Relaxed structures: amorphous SiO2/HfO2 with an oxide layer of 50% Tc and 50% Zr

Each slab has the added oxide between SiO2 below and HfO2 above. Learned potentials melted, quenched and relaxed it. DFT then relaxed only its middle, for up to 12 steps.

A slab (Hf24O118Si24Tc4Zr4), relaxed in r2SCAN:
174
Lattice="10.5 0 0 0 10.5 0 0 0 31" pbc="T T F"
O 4.412 6.795 5.314
O 7.144 5.593 5.415
O 6.762 8.245 5.453
O 9.366 8.758 5.462
O 7.743 0.365 5.647
O 1.712 7.989 5.644
O 1.966 5.513 5.849
Si 6.051 6.814 5.828
O 9.973 4.476 5.896
Si 2.872 6.86 6.034
Si 7.913 9.271 6.042
O 7.751 3.126 6.192
Si 8.308 4.665 6.218
O 5.55 1.588 6.323
Si 0.274 8.526 6.281
Si 7.18 1.645 6.522
Si 0.908 4.649 6.755
O 0.64 10.018 6.773
O 3.124 0.401 6.874
O 1.903 3.441 7.278
Si 4.538 0.977 7.441
O 5.881 6.712 7.44
O 10.245 7.582 7.481
O 8.402 5.485 7.615
O 3.268 7.054 7.612
Si 1.796 0.036 7.744
O 7.734 9.245 7.691
O 4.245 4.676 7.816
O 7.498 1.3 8.1
O 0.429 5.288 8.188
Si 4.544 6.226 8.198
Si 3.195 3.532 8.29
Si 9.655 6.299 8.266
O 5.365 10.351 8.291
O 4.045 2.17 8.399
O 1.057 1.199 8.638
Si 6.973 10.341 8.649
O 2.264 9.379 8.789
O 2.442 3.82 9.739
O 10.081 3.582 9.786
O 4.871 5.929 9.781
O 4.313 8.306 9.845
O 9.644 6.695 9.853
Si 2.751 8.679 10.131
O 7.311 3.785 10.203
O 7.229 10.153 10.199
Si 8.657 3.063 10.269
O 1.756 7.416 10.334
Si 1.049 3.775 10.531
Si 5.12 7.183 10.716
O 6.664 7.649 10.845
Si 0.414 6.719 10.897
O 8.976 1.807 11.268
O 0.831 5.197 11.324
Si 6.94 9.145 11.424
O 1.047 2.486 11.587
O 2.957 9.398 11.624
O 0.102 10.336 11.948
Si 10.399 1.427 11.989
O 4.436 7.262 12.198
O 10.44 7.639 12.17
O 8.255 9.143 12.321
O 5.611 9.599 12.256
Si 4.189 8.854 12.572
Si 9.825 9.054 12.656
O 8.938 4.29 12.832
O 10.052 1.825 13.611
O 7.249 2.439 13.796
Tc 8.772 3.084 13.965
O 3.902 8.981 14.149
O 9.885 9.27 14.245
O 5.995 0.543 15.123
O 2.477 7.101 15.384
O 1.704 9.643 15.355
O 5.596 3.909 15.532
Si 3 8.72 15.458
O 9.011 3.762 15.566
Si 0.119 9.522 15.655
O 2.778 4.276 16.118
O 10.159 0.382 16.369
O 0.389 5.41 16.518
Tc 2.11 5.752 16.538
O 10.344 8.241 16.606
Tc 6.191 0.492 16.783
O 4.796 6.263 16.772
O 3.735 8.831 16.867
Tc 5.613 4.692 17.01
O 7.572 1.448 17.248
O 6.381 9.276 17.32
O 4.809 1.122 17.487
Zr 9.345 4.441 17.629
O 7.29 4.605 17.551
O 10.335 2.837 18.058
O 4.714 3.764 18.07
O 2.364 6.178 18.218
Zr 10.116 0.836 18.283
Zr 4.982 8.004 18.281
O 9.13 6.284 18.499
Hf 9.951 8.152 18.509
O 8.761 9.735 18.592
O 0.924 9.734 18.685
O 6.095 6.56 18.991
O 8.831 4.204 19.912
O 3.411 8.046 19.857
O 5.805 8.938 19.935
O 3.424 1.006 20.143
O 8.849 1.192 20.088
O 0.94 1.268 20.108
Hf 7.642 5.997 20.125
O 0.699 7.678 20.146
O 1.058 4.494 20.168
O 3.518 4.537 20.233
O 6.326 1.103 20.252
O 6.341 4.324 20.296
O 8.444 7.957 20.316
Hf 2.233 9.857 20.303
Hf 7.604 9.895 20.354
Hf 2.301 6.218 20.476
Hf 2.409 2.821 20.557
Hf 7.54 2.723 20.677
Hf 4.895 0.949 21.7
Hf 10.198 1.046 21.727
Hf 10.206 4.448 21.66
Hf 4.947 4.607 21.706
Hf 4.965 8.113 21.663
O 9.025 6.064 21.799
Zr 9.987 7.893 21.773
O 9.066 9.83 21.833
O 3.785 6.401 21.864
O 3.761 9.716 21.887
O 3.842 2.751 21.956
O 6.353 6.366 21.963
O 1.091 9.806 21.99
O 9.048 2.764 22.069
O 1.137 2.763 22.157
O 1.08 6.215 22.169
O 6.367 9.764 22.196
O 6.312 2.747 22.256
O 5.202 1.023 23.83
O 10.456 1.021 23.806
O 5.202 4.522 23.829
O 10.455 4.52 23.806
O 5.201 8.021 23.83
O 10.455 8.021 23.806
O 2.484 1.015 24.015
O 7.729 1.024 24.014
O 2.483 4.516 24.013
O 7.729 4.521 24.015
O 2.484 8.017 24.016
O 7.727 8.022 24.016
Hf 1.37 2.766 24.291
Hf 6.614 2.772 24.312
Hf 1.369 6.267 24.291
Hf 6.614 6.271 24.312
Hf 1.37 9.766 24.294
Hf 6.614 9.773 24.311
Hf 3.95 1.015 25.413
Hf 9.207 1.021 25.394
Hf 3.949 4.516 25.411
Hf 9.207 4.52 25.394
Hf 3.95 8.016 25.413
Hf 9.206 8.02 25.394
O 0 2.768 25.762
O 2.802 2.766 25.829
O 5.245 2.769 25.788
O 8.06 2.773 25.83
O 2.802 6.265 25.83
O 5.245 6.267 25.786
O 8.06 6.27 25.828
O 10.499 6.271 25.761
O 2.801 9.765 25.834
O 5.245 9.77 25.786
O 8.058 9.774 25.829
O 10.497 9.771 25.762

A slab (Hf24O118Si24Tc4Zr4), relaxed in r2SCAN:
174
Lattice="10.5 0 0 0 10.5 0 0 0 31" pbc="T T F"
O 4.008 6.889 5.382
O 0.987 2.714 5.52
O 1.86 5.415 5.508
O 1.375 8.033 5.566
O 0.278 0.039 5.712
O 5.607 4.732 5.752
O 6.736 7.254 5.766
O 9.162 8.438 5.92
Si 2.464 6.873 5.978
O 5.872 1.86 6.103
Si 0.933 4.253 6.141
Si 5.41 6.345 6.076
O 9.908 4.815 6.247
Si 0.179 8.973 6.219
Si 1.073 1.298 6.371
O 6.916 9.828 6.365
O 2.594 0.757 6.593
Si 6.163 3.413 6.569
O 7.766 3.491 6.588
Si 7.649 8.38 6.557
Si 6.219 0.589 7.1
Si 8.824 4.387 7.387
O 2.664 7.051 7.598
O 1.383 4.031 7.671
O 5.21 6.527 7.674
O 4.829 0.07 7.796
O 0.377 8.959 7.817
O 0.527 1.597 7.901
Si 3.307 0.58 8.047
O 5.564 3.476 8.07
O 8.032 5.595 8.067
O 7.292 1.156 8.212
O 7.77 8.082 8.168
Si 3.836 6.4 8.525
Si 0.557 3.048 8.65
O 9.531 3.603 8.628
O 3.46 4.846 8.648
O 3.392 2.081 8.67
Si 4.21 3.451 8.934
O 2.446 10.055 9.01
Si 7.928 6.771 9.12
Si 0.647 9.793 9.189
O 9.652 0.196 9.466
Si 8.115 0.855 9.604
O 9.259 6.575 10.019
O 4.086 7.098 9.959
O 1.199 2.865 10.09
O 6.676 6.513 10.077
O 6.985 10.383 10.279
O 4.798 3.429 10.458
O 8.197 2.193 10.59
O 0.559 8.907 10.553
Si 5.384 6.922 10.94
O 0.512 5.017 11.292
Si 9.674 5.864 11.419
O 8.44 8.698 11.411
Si 1.425 3.724 11.458
O 2.817 4.476 11.605
O 5.773 8.34 11.628
Si 7.001 9.412 11.56
Si 4.374 4.212 11.811
O 8.635 4.636 11.818
Si 10.007 8.704 11.809
Si 8.179 3.061 11.97
O 5.082 5.689 11.962
O 10.1 7.151 12.363
O 1.191 2.635 12.62
O 6.808 3.264 12.722
O 10.284 9.967 12.82
O 6.987 10.302 12.89
O 8.968 2.089 13.071
O 4.434 3.317 13.165
Zr 0.282 1.252 13.666
Si 5.819 3.145 13.981
O 2.011 0.222 14.429
O 3.771 8.567 14.393
Zr 7.731 0.572 14.519
O 8.285 6.221 14.456
O 6.161 1.758 14.723
O 1.133 8.082 14.745
O 7.793 8.884 14.96
O 5.846 4.311 15.077
Tc 2.372 9.146 15.101
O 9.617 0.945 15.342
O 1.063 2.846 15.352
O 5.899 7.109 15.356
Tc 7.646 7.254 15.581
O 3.281 4.292 15.894
O 5.008 10.178 16.391
Tc 2.312 3.014 16.518
Hf 5.114 5.51 16.46
O 3.487 1.772 16.61
O 7.605 0.349 16.724
O 9.073 7.454 16.733
O 3.572 6.709 16.896
O 2.47 9.313 16.855
O 7.112 5.868 17.067
O 8.379 3.002 17.151
O 1.17 1.3 17.487
Hf 9.594 1.423 17.507
Tc 6.238 10.099 17.541
O 6.679 8.479 17.75
O 2.049 3.728 18.152
O 5.348 4.348 18.206
Hf 7.493 4.225 18.319
Hf 2.591 7.503 18.378
Hf 2.762 0.511 18.505
Zr 9.721 7.215 18.584
O 0.738 8.621 18.647
O 0.931 6.126 18.672
O 4.002 9.29 18.81
O 6.021 0.598 18.93
O 8.947 0.502 19.106
O 10.125 2.713 19.075
O 8.995 5.343 19.174
O 3.918 2.003 19.365
O 3.502 6.089 19.541
Hf 3.786 4.067 19.6
Hf 0.289 4.383 19.779
O 7.342 2.956 19.949
O 1.85 0.189 20.128
O 9.201 8.352 20.165
O 2.513 8.172 20.478
O 6.359 8.603 20.482
Hf 0.668 9.125 20.641
Zr 5.65 1.862 20.715
Hf 9.019 1.891 20.736
O 2.077 4.439 20.763
Hf 4.439 8.933 20.804
O 4.868 3.675 21.237
Hf 7.909 9.4 21.243
O 7.336 0.778 21.298
O 9.972 3.614 21.439
Hf 2.513 6.325 21.449
O 9.925 0.116 21.516
O 4.744 0.256 21.533
O 0.591 7.177 21.534
O 4.449 7.132 21.662
O 8.711 5.506 23.149
O 8.707 9.014 23.149
O 3.457 2 23.163
O 8.707 2.004 23.152
O 3.457 5.5 23.163
O 3.453 9.007 23.164
O 5.985 5.505 23.349
O 0.739 2.005 23.355
O 5.985 2.002 23.357
O 0.739 5.502 23.351
O 0.736 9.006 23.356
O 5.983 9.005 23.35
Hf 4.868 0.253 23.646
Hf 10.122 0.256 23.637
Hf 4.872 3.753 23.643
Hf 10.124 3.752 23.634
Hf 4.87 7.254 23.644
Hf 10.126 7.254 23.632
Hf 2.208 2.001 24.749
Hf 7.462 2.002 24.74
Hf 2.208 5.499 24.747
Hf 7.461 5.505 24.734
Hf 2.206 9.003 24.75
Hf 7.46 9.005 24.735
O 3.504 0.252 25.125
O 8.756 0.256 25.112
O 3.505 3.749 25.119
O 8.755 3.755 25.105
O 3.506 7.252 25.119
O 8.758 7.257 25.102
O 1.061 0.254 25.17
O 6.315 0.252 25.168
O 1.06 3.754 25.17
O 6.316 3.757 25.165
O 1.063 7.251 25.165
O 6.317 7.255 25.163

A slab (Hf24O118Si24Tc4Zr4), relaxed in r2SCAN:
174
Lattice="10.5 0 0 0 10.5 0 0 0 31" pbc="T T F"
O 7.545 0.778 5.282
O 10.329 0.141 5.399
O 1.851 8.677 5.51
O 4.796 1.503 5.626
O 2.401 5.958 5.728
O 2.276 0.732 5.776
O 6.737 3.185 5.794
Si 8.825 0.057 6.011
Si 6.364 1.635 6.04
O 4.416 7.71 6.012
O 8.548 8.969 6.006
Si 1.202 10.078 6.104
O 6.147 5.694 6.206
Si 2.773 7.508 6.164
O 2.776 3.269 6.286
Si 3.366 1.736 6.393
O 0.393 4.509 6.742
Si 2.027 4.667 6.696
Si 6.69 4.343 6.907
O 9.346 6.672 6.947
Si 5.548 6.995 6.968
Si 8.456 7.984 7.272
O 8.212 4.478 7.45
O 8.913 0.657 7.543
O 6.854 7.806 7.48
O 6.475 1.238 7.622
Si 9.656 5.201 7.558
O 0.888 9.844 7.694
O 2.497 7.604 7.763
O 3.584 1.217 7.909
O 5.593 3.934 8.049
O 2.55 5.073 8.184
O 4.798 6.534 8.328
Si 7.773 1.135 8.605
O 9.142 8.653 8.576
Si 3.217 6.475 8.674
Si 0.05 9.358 8.996
O 10.115 5.268 9.105
O 8.319 2.49 9.292
Si 3.952 1.136 9.479
Si 5.41 3.782 9.675
O 7.58 0.109 9.82
O 0.743 8.138 9.81
O 5.119 2.199 9.875
O 4.487 10.18 9.996
O 0.066 0 10.158
O 2.801 6.667 10.194
O 2.629 1.552 10.309
O 1.17 3.702 10.289
O 6.778 4.218 10.413
Si 10.453 4.713 10.549
O 4.29 4.559 10.569
Si 7.959 3.178 10.728
Si 1.413 7.17 10.868
Si 1.796 2.573 11.224
O 9.214 3.999 11.292
Si 7.636 0.378 11.428
O 0.444 5.984 11.387
Si 4.878 9.819 11.557
O 7.453 1.983 11.705
Si 0.069 0.274 11.79
O 0.563 1.822 11.934
O 4.482 8.311 11.947
O 6.442 9.967 11.969
Si 3.981 4.494 12.191
O 1.907 7.811 12.233
O 9.011 10.497 12.169
O 2.735 3.347 12.342
O 4.152 0.459 12.427
O 3.663 5.95 12.84
Si 3.369 7.569 12.873
O 0.958 10.042 12.899
O 5.059 3.698 13.071
Zr 4.384 1.887 13.732
O 8.677 7.646 13.661
O 3.196 8.353 14.28
Hf 1.83 9.778 14.673
O 2.927 0.987 14.832
O 5.468 1.254 15.174
O 9.619 3.254 15.176
Tc 9.051 8.044 15.235
O 0.254 8.506 15.299
O 0.205 0.786 15.357
O 5.955 6.573 15.791
O 7.928 9.308 15.759
O 8.846 6.68 16.184
Tc 10.077 2.087 16.276
O 6.658 4.01 16.409
O 4.8 8.877 16.497
Zr 4.24 0.506 16.582
O 2.286 9.881 16.767
O 8.706 1.377 17.141
Tc 5.491 7.434 17.144
O 0.841 2.65 17.306
O 3.562 2.017 17.566
O 8.997 4.068 17.69
O 9.685 9.298 17.833
Hf 7.83 10.052 17.806
O 5.948 0.425 17.858
Tc 7.329 4.142 17.937
O 4.192 6.693 17.997
O 6.778 8.249 18.096
O 6.63 5.809 18.332
Hf 1.065 9.276 18.287
O 1.812 7.474 18.545
O 6.737 2.709 18.73
Hf 2.365 2.391 19.062
O 1.214 0.711 19.204
O 1.771 4.278 19.471
Zr 2.664 6.148 19.703
O 7.613 10.38 19.828
Zr 5.741 1.109 19.882
O 4.245 10.289 19.917
O 4.16 2.533 20.072
O 7.872 4.579 20.051
O 4.592 5.383 20.196
O 0.565 9.132 20.348
Hf 6.69 6.224 20.429
O 0.889 6.205 20.932
O 8.276 7.407 20.893
O 5.817 7.969 21.054
Hf 0.633 0.657 21.171
O 1.819 2.283 21.178
O 9.783 2.362 21.18
O 2.978 7.623 21.212
O 6.295 2.481 21.415
Hf 4.563 3.872 21.512
Hf 0.829 4.096 21.456
Hf 4.289 9.182 21.52
Hf 7.727 9.168 21.477
Hf 8.107 3.412 21.601
Hf 1.101 7.975 21.77
O 6.006 10.312 22.034
O 2.702 4.729 22.073
O 6.243 5.024 22.081
O 2.334 10.086 22.079
O 9.499 10.167 22.09
O 9.547 4.805 22.16
O 0.82 3.689 23.704
O 4.321 3.688 23.702
O 7.824 3.69 23.7
O 0.813 8.94 23.697
O 4.322 8.938 23.697
O 7.832 8.94 23.697
O 0.82 0.967 23.891
O 4.322 0.964 23.893
O 7.823 0.967 23.888
O 0.819 6.215 23.893
O 4.32 6.213 23.894
O 7.821 6.216 23.889
Hf 2.568 5.099 24.187
Hf 6.071 5.1 24.184
Hf 9.569 5.098 24.184
Hf 9.571 10.348 24.182
Hf 2.568 10.353 24.18
Hf 6.074 10.351 24.178
Hf 0.82 2.433 25.286
Hf 4.322 2.436 25.283
Hf 7.823 2.434 25.282
Hf 0.818 7.687 25.281
Hf 4.321 7.686 25.28
Hf 7.823 7.686 25.28
O 2.567 8.979 25.648
O 6.074 8.979 25.648
O 2.571 1.287 25.707
O 6.072 1.286 25.706
O 9.571 1.283 25.709
O 2.571 3.729 25.659
O 6.073 3.728 25.655
O 9.567 3.726 25.658
O 2.569 6.54 25.709
O 6.071 6.538 25.707
O 9.568 6.534 25.709
O 9.572 8.978 25.66

A slab (Hf24O118Si24Tc4Zr4), relaxed in r2SCAN:
174
Lattice="10.5 0 0 0 10.5 0 0 0 31" pbc="T T F"
O 3.939 5.173 5.418
O 6.318 6.711 5.395
O 1.421 1.264 5.649
O 8.316 8.392 5.574
O 9.181 1.003 5.715
O 1.202 4.577 5.714
O 0.269 9.429 5.85
O 3.978 0.631 5.85
O 8.992 4.563 5.912
O 10.44 6.802 5.921
O 5.67 9.144 5.882
O 6.534 1.057 6.074
Si 5.37 5.598 6.087
Si 0.126 0.5 6.233
O 6.305 4.277 6.243
Si 6.825 8.054 6.157
Si 2.709 4.539 6.306
Si 9.786 8.22 6.28
Si 10.389 5.257 6.394
Si 5.329 0.082 6.524
Si 2.78 1.459 6.518
O 3.137 3.019 6.603
Si 7.97 1.132 6.797
Si 7.769 4.099 6.902
O 8.038 2.604 7.432
O 4.993 6.322 7.488
O 2.613 5.385 7.69
O 0.086 0.824 7.845
O 7.034 8.044 7.785
O 9.595 8.329 7.896
O 8.042 10.459 7.909
O 2.591 0.856 8.019
O 10.423 5.112 8.029
O 5.168 0.045 8.147
O 7.86 4.992 8.251
Si 3.793 6.082 8.531
Si 8.206 8.943 8.474
O 3.213 7.58 8.665
Si 1.27 0.757 8.946
Si 9.235 4.966 9.121
O 1.473 2.398 9.534
O 2.032 9.714 9.602
Si 5.747 9.964 9.585
O 7.257 9.214 9.825
Si 3.048 8.528 9.948
O 4.014 5.403 9.995
O 9.716 3.786 10.102
O 8.993 6.296 10.155
O 0.229 0.434 10.311
O 4.575 9.05 10.281
O 5.861 0.844 10.406
Si 0.722 3.345 10.599
O 1.558 4.75 10.928
Si 2.837 5.739 11.14
O 2.561 7.356 11.085
Si 8.447 6.721 11.633
Si 0.594 0.811 11.837
Si 6.094 1.114 11.976
O 0.467 2.454 11.956
O 7.052 5.978 11.971
O 6.284 2.731 12.089
O 8.55 8.29 12.08
O 2.094 0.418 12.373
Zr 5.659 4.571 12.362
O 7.386 0.251 12.455
O 3.633 5.311 12.501
O 9.571 6.027 12.703
O 10.013 0.026 12.768
O 4.791 0.569 12.812
Si 8.57 9.733 12.898
O 3.245 2.667 13.184
Si 3.31 1.048 13.262
O 0.971 7.828 13.895
Tc 0.162 6.386 14.085
O 5.312 4.348 14.202
O 1.31 5.081 14.154
Zr 3.275 4.226 14.454
O 8.483 9.485 14.504
O 3.138 0.548 14.827
O 8.076 4.538 15.005
O 9.825 6.444 15.524
O 8.208 1.95 15.65
O 2.705 2.909 15.914
O 3.631 5.562 15.98
Zr 9.49 10.435 15.959
O 0.894 0.804 16.107
Si 2.469 1.334 16.083
Tc 7.779 3.492 16.259
O 6.521 6.287 16.432
O 6.486 9.078 16.383
O 10.493 8.897 16.579
O 6.103 3.586 16.82
Hf 4.89 5.278 17.324
Tc 6.712 7.787 17.397
Hf 1.687 9.389 17.357
O 3.011 0.603 17.491
O 8.756 3.921 17.625
O 8.612 0.272 17.654
O 8.412 7.578 17.716
O 2.492 7.742 17.847
O 5.005 7.23 18.04
O 3.311 3.941 18.15
O 6.746 8.569 19.186
O 1.375 9.917 19.221
O 7.297 2.285 19.46
O 4.599 5.372 19.504
O 7.277 5.631 19.456
Hf 8.576 0.609 19.571
O 4.474 2.204 19.649
O 9.829 2.245 19.555
O 2.043 2.311 19.563
O 9.806 5.698 19.634
Hf 3.359 7.252 19.552
O 2.203 5.487 19.683
O 4.121 9.222 19.684
Hf 3.177 0.512 19.792
Hf 8.514 3.944 19.845
O 9.4 9.166 19.776
Tc 3.179 3.796 19.888
Hf 8.506 7.356 19.9
O 1.74 7.624 20.82
O 6.983 0.236 20.874
Hf 5.963 2.078 21.008
Hf 5.733 9.098 20.988
Hf 0.512 9.269 21.02
Hf 0.611 2.157 21.1
Zr 5.971 5.666 21.067
Hf 0.683 5.762 21.057
O 1.84 3.903 21.321
O 7.025 3.893 21.337
O 1.845 0.455 21.352
O 4.383 3.918 21.434
O 4.522 7.318 21.421
O 7.082 7.426 21.373
O 4.543 0.435 21.495
O 9.758 0.521 21.486
O 9.786 3.925 21.514
O 9.828 7.401 21.553
O 0.406 2.163 23.168
O 5.656 2.164 23.17
O 0.407 5.673 23.165
O 5.657 5.669 23.169
O 0.408 9.171 23.167
O 5.657 9.17 23.169
O 3.129 2.174 23.363
O 8.379 2.174 23.363
O 3.13 5.673 23.364
O 8.378 5.673 23.362
O 3.129 9.172 23.362
O 8.38 9.172 23.363
Hf 4.245 0.423 23.652
Hf 9.495 0.423 23.65
Hf 4.244 3.923 23.656
Hf 9.492 3.925 23.652
Hf 4.244 7.424 23.653
Hf 9.495 7.423 23.65
Hf 1.659 2.17 24.752
Hf 6.909 2.171 24.754
Hf 1.658 5.672 24.752
Hf 6.909 5.672 24.754
Hf 1.659 9.171 24.752
Hf 6.91 9.171 24.753
O 0.365 0.423 25.124
O 5.616 0.423 25.125
O 0.366 3.924 25.121
O 5.616 3.922 25.127
O 0.365 7.424 25.124
O 5.616 7.426 25.125
O 2.806 0.422 25.176
O 8.057 0.422 25.176
O 2.806 3.922 25.18
O 8.057 3.924 25.179
O 2.806 7.422 25.177
O 8.058 7.421 25.178

A slab (Hf24O118Si24Tc4Zr4), relaxed in r2SCAN:
174
Lattice="10.5 0 0 0 10.5 0 0 0 31" pbc="T T F"
O 1.486 5.811 5.235
O 1.448 0.438 5.529
O 2.027 2.975 5.491
O 0.643 8.482 5.592
O 9.312 0.175 5.91
O 3.98 1.221 5.907
Si 1.259 4.335 5.949
O 10.128 4.132 5.988
O 6.756 0.891 6.072
Si 1.515 7.2 6.145
Si 2.407 1.551 6.225
O 5.111 9.277 6.153
Si 0.287 9.986 6.151
O 3.102 7.544 6.358
Si 5.26 0.381 6.478
Si 8.188 0.898 6.884
Si 4.492 8.036 7.036
O 8.543 2.497 7.211
Si 9.067 4.085 7.244
O 7.865 5.227 7.165
O 5.612 6.841 7.232
O 1.867 4.511 7.452
O 0.76 6.857 7.551
O 0.387 9.993 7.774
O 2.063 1.444 7.855
Si 6.961 6.324 8.03
O 5.217 0.581 8.078
O 8.077 10.421 8.229
Si 0.943 5.465 8.372
O 10.018 4.666 8.495
O 7.754 7.709 8.463
O 4.125 8.691 8.493
Si 0.948 0.635 8.776
Si 7.728 9.165 9.215
Si 4.861 9.972 9.186
O 10.35 1.721 9.29
O 6.627 5.386 9.345
O 1.358 6.056 9.786
O 6.228 9.343 9.787
O 1.525 10.28 10.024
O 8.501 3.554 10.233
O 4.109 0.298 10.324
Si 9.898 2.741 10.486
O 8.773 9.086 10.454
Si 7.198 4.498 10.585
O 0.67 3.694 10.806
O 7.194 1.079 11.137
O 2.551 7.943 11.11
O 6.05 3.49 11.189
Si 2.032 6.399 11.196
O 2.922 5.027 11.423
Si 1.772 9.375 11.359
O 2.749 2.314 11.483
Si 3.599 0.961 11.699
Si 2 3.696 11.746
O 7.55 5.548 11.736
O 9.696 1.818 11.814
Si 6.259 2.113 12.017
Si 9.253 8.935 11.998
O 0.358 9.059 12.033
Si 8.34 1.125 12.337
O 2.684 10.298 12.357
O 4.888 1.449 12.546
O 1.043 6.387 12.483
O 8.806 7.574 12.7
O 8.657 10.159 12.894
Si 8.245 6.103 13.072
O 7.386 2.136 13.242
O 1.44 3.908 13.274
O 9.503 5.105 13.399
Si 0.583 5.258 13.549
O 7.278 6.124 14.338
O 0.976 5.789 15.062
O 1.136 1.002 15.268
O 7.052 10.038 15.482
O 9.215 7.47 15.949
O 8.814 1.494 15.979
O 9.119 4.734 16.32
Zr 7.387 5.746 16.312
Tc 0.261 6.889 16.338
O 1.266 8.213 16.332
Tc 7.507 0.667 16.627
O 5.675 4.857 16.752
Tc 1.121 1.053 16.94
O 6.057 1.697 16.9
O 6.543 7.756 16.955
O 3.888 7.787 17.141
O 2.769 0.604 17.492
O 0.618 2.641 17.461
O 0.083 10.375 17.528
O 0.261 6.267 17.934
Tc 5.253 8.044 18.055
O 7.91 10.3 18.079
Zr 9.548 4.258 18.213
O 5.17 9.818 18.179
Zr 4.623 1.277 18.331
Hf 4.465 4.751 18.307
O 2.844 5.908 18.328
O 8.049 5.963 18.294
O 8.199 2.913 18.402
O 3.553 2.954 18.431
O 5.332 6.503 19.01
O 0.691 4.109 19.753
O 5.914 4.162 19.79
O 6.204 1.243 19.858
O 6.422 8.339 19.887
O 1.205 8.269 20.045
O 3.741 8.31 20.003
O 1.173 1.09 20.099
O 8.905 8.191 20.112
O 3.667 1.006 20.157
Hf 7.676 6.548 20.184
Hf 2.476 6.593 20.166
O 8.819 1.158 20.272
Hf 7.565 2.85 20.333
O 8.691 4.659 20.263
Zr 7.703 9.946 20.346
Hf 2.258 2.871 20.369
O 3.391 4.664 20.4
Hf 2.295 9.897 20.561
O 0.917 6.26 21.508
Hf 4.999 4.588 21.627
Hf 10.237 4.582 21.611
O 6.182 6.328 21.605
Hf 5.063 8.139 21.6
Hf 10.291 8.086 21.602
Hf 5.059 1.162 21.685
Hf 10.274 1.158 21.663
O 6.213 9.941 21.803
O 0.96 2.899 21.949
O 6.185 2.868 21.948
O 3.633 2.793 22.036
O 8.918 6.444 22.033
O 3.667 6.562 22.009
O 0.917 9.879 21.99
O 8.902 2.888 22.072
O 3.659 9.846 22.108
O 8.915 9.852 22.063
O 4.804 1.134 23.746
O 10.051 1.143 23.735
O 4.808 4.636 23.744
O 10.052 4.641 23.738
O 4.808 8.129 23.749
O 10.055 8.138 23.739
O 2.277 1.129 23.93
O 7.523 1.144 23.938
O 2.277 4.628 23.932
O 7.525 4.646 23.943
O 2.281 8.128 23.937
O 7.526 8.141 23.942
Hf 3.393 2.881 24.224
Hf 8.639 2.893 24.223
Hf 3.395 6.377 24.227
Hf 8.641 6.392 24.227
Hf 3.394 9.88 24.229
Hf 8.638 9.893 24.221
Hf 0.804 1.131 25.318
Hf 6.055 1.139 25.332
Hf 0.805 4.629 25.322
Hf 6.054 4.639 25.334
Hf 0.806 8.13 25.323
Hf 6.056 8.136 25.336
O 1.953 2.878 25.745
O 4.761 2.888 25.701
O 10.011 2.889 25.695
O 1.95 6.376 25.746
O 4.758 6.38 25.709
O 10.009 6.387 25.7
O 1.949 9.879 25.746
O 4.758 9.886 25.708
O 10.008 9.893 25.692
O 7.204 2.89 25.754
O 7.203 6.393 25.76
O 7.2 9.89 25.751
